Relaxed structures: Pmmn CrSBr(001) on Pm-3m BaSnO3(110)

3 cells of CrSBr(001) on 2 of BaSnO3(110), with [110] along [1-10]; the film is strained by +0.3% and −4.5% in the plane and +2.3% along its normal. The learned potential PET-MAD placed the film on the substrate, for up to three pairs of terminations. DFT then relaxed up to 6 Å on each side of the interface, with the rest of the substrate held and the rest of the film rigid, and the same atoms of each slab alone.

The interface (14 Ba, 18 Br, 18 Cr, 42 O, 18 S and 14 Sn atoms), relaxed in r2SCAN+rVV10:
124
Lattice="0 5.8312 0 -8.2465 0 0 0 0 57.6" pbc="T T F"
O -6.184 4.471 6.663
O -2.061 4.471 6.663
Ba -8.245 5.684 7.672
Ba -4.122 5.684 7.672
O -8.245 2.621 7.815
O -4.122 2.621 7.815
Sn -6.183 2.974 7.913
Sn -2.06 2.974 7.913
O -6.185 1.304 9.111
O -2.061 1.304 9.111
O -6.188 4.23 9.484
O -2.065 4.23 9.484
O -4.124 0.017 10.743
O -0.001 0.017 10.743
Sn -6.185 5.826 10.747
Sn -2.062 5.826 10.747
Ba -4.126 2.889 10.793
Ba -0.003 2.889 10.793
O -6.185 1.458 12.216
O -2.062 1.458 12.216
O -6.185 4.373 12.216
O -2.062 4.373 12.216
Ba -4.123 0 13.673
Ba 0 0 13.673
Sn -6.185 2.916 13.673
O -4.123 2.916 13.673
Sn -2.062 2.916 13.673
O 0 2.916 13.673
O -6.185 1.458 15.131
O -2.062 1.458 15.131
O -6.185 4.373 15.131
O -2.062 4.373 15.131
Sn -6.185 0 16.589
O -4.123 0 16.589
Sn -2.062 0 16.589
O 0 0 16.589
Ba -4.123 2.916 16.589
Ba 0 2.916 16.589
O -6.185 1.458 18.047
O -2.062 1.458 18.047
O -6.185 4.373 18.047
O -2.062 4.373 18.047
Ba -4.123 0 19.505
Ba 0 0 19.505
Sn -6.185 2.916 19.505
O -4.123 2.916 19.505
Sn -2.062 2.916 19.505
O 0 2.916 19.505
O -6.185 1.458 20.962
O -2.062 1.458 20.962
O -6.185 4.373 20.962
O -2.062 4.373 20.962
O -8.245 0.011 22.421
O -4.125 0.026 22.436
Ba -8.244 2.89 22.395
Ba -4.126 2.89 22.384
Sn -6.189 5.828 22.436
Sn -2.058 5.829 22.434
O -6.175 4.246 23.709
O -2.074 4.229 23.68
O -6.199 1.323 24.061
O -2.046 1.312 24.058
Sn -2.062 2.979 25.249
O -4.116 2.639 25.345
Sn -6.184 2.975 25.272
O -0.005 2.666 25.362
Ba -4.132 5.713 25.475
Ba -8.234 5.714 25.59
O -6.177 4.443 26.535
O -2.068 4.483 26.482
Br -6.628 0.937 28.877
Br -1.117 2.873 28.914
Br -3.904 4.784 28.937
Cr -8.009 1.898 30.739
Cr -2.504 3.837 30.744
Cr -5.26 5.773 30.742
S -3.883 1.891 31.138
S -6.634 3.838 31.139
S -1.133 5.781 31.137
S -6.632 0.923 32.396
S -1.133 2.863 32.398
S -3.883 4.809 32.396
Cr -2.509 0.921 32.793
Cr -5.258 2.865 32.792
Cr -8.006 4.81 32.793
Br -3.883 1.893 34.621
Br -6.632 3.837 34.621
Br -1.134 5.781 34.621
Br -6.632 0.922 37.078
Br -1.134 2.865 37.078
Br -3.883 4.809 37.078
Cr -8.007 1.893 38.896
Cr -2.509 3.837 38.896
Cr -5.258 5.781 38.896
S -3.883 1.893 39.31
S -6.632 3.837 39.31
S -1.134 5.781 39.31
S -6.632 0.922 40.546
S -1.134 2.865 40.546
S -3.883 4.809 40.546
Cr -2.509 0.922 40.959
Cr -5.258 2.865 40.959
Cr -8.007 4.809 40.959
Br -3.883 1.893 42.778
Br -6.632 3.837 42.778
Br -1.134 5.781 42.778
Br -6.632 0.922 45.235
Br -1.134 2.865 45.235
Br -3.883 4.809 45.235
Cr -8.007 1.893 47.053
Cr -2.509 3.837 47.053
Cr -5.258 5.781 47.053
S -3.883 1.893 47.467
S -6.632 3.837 47.467
S -1.134 5.781 47.467
S -6.632 0.922 48.703
S -1.134 2.865 48.703
S -3.883 4.809 48.703
Cr -2.509 0.922 49.116
Cr -5.258 2.865 49.116
Cr -8.007 4.809 49.116
Br -3.883 1.893 50.935
Br -6.632 3.837 50.935
Br -1.134 5.781 50.935

The strained slab of Pmmn CrSBr(001) alone (18 Br, 18 Cr and 18 S atoms), relaxed in r2SCAN+rVV10:
54
Lattice="0 5.8312 0 -8.2465 0 0 0 0 35.84" pbc="T T F"
Br -6.633 0.921 6.904
Br -1.135 2.865 6.904
Br -3.884 4.809 6.904
Cr -8.007 1.893 8.734
Cr -2.509 3.837 8.734
Cr -5.258 5.781 8.734
S -3.884 1.893 9.137
S -6.632 3.837 9.137
S -1.135 5.781 9.137
S -6.632 0.921 10.387
S -1.135 2.865 10.387
S -3.884 4.809 10.387
Cr -2.509 0.921 10.787
Cr -5.258 2.865 10.787
Cr -8.007 4.809 10.787
Br -3.883 1.894 12.613
Br -6.632 3.838 12.613
Br -1.134 5.781 12.613
Br -6.632 0.922 15.07
Br -1.134 2.866 15.07
Br -3.883 4.809 15.07
Cr -8.006 1.894 16.889
Cr -2.509 3.838 16.889
Cr -5.258 5.781 16.889
S -3.883 1.894 17.302
S -6.632 3.838 17.302
S -1.134 5.781 17.302
S -6.632 0.922 18.538
S -1.134 2.866 18.538
S -3.883 4.809 18.538
Cr -2.509 0.922 18.951
Cr -5.258 2.866 18.951
Cr -8.006 4.809 18.951
Br -3.883 1.894 20.77
Br -6.632 3.838 20.77
Br -1.134 5.781 20.77
Br -6.632 0.922 23.227
Br -1.134 2.866 23.227
Br -3.883 4.809 23.227
Cr -8.006 1.894 25.046
Cr -2.509 3.838 25.046
Cr -5.258 5.781 25.046
S -3.883 1.894 25.459
S -6.632 3.838 25.459
S -1.134 5.781 25.459
S -6.632 0.922 26.695
S -1.134 2.866 26.695
S -3.883 4.809 26.695
Cr -2.509 0.922 27.109
Cr -5.258 2.866 27.109
Cr -8.006 4.809 27.109
Br -3.883 1.894 28.927
Br -6.632 3.838 28.927
Br -1.134 5.781 28.927
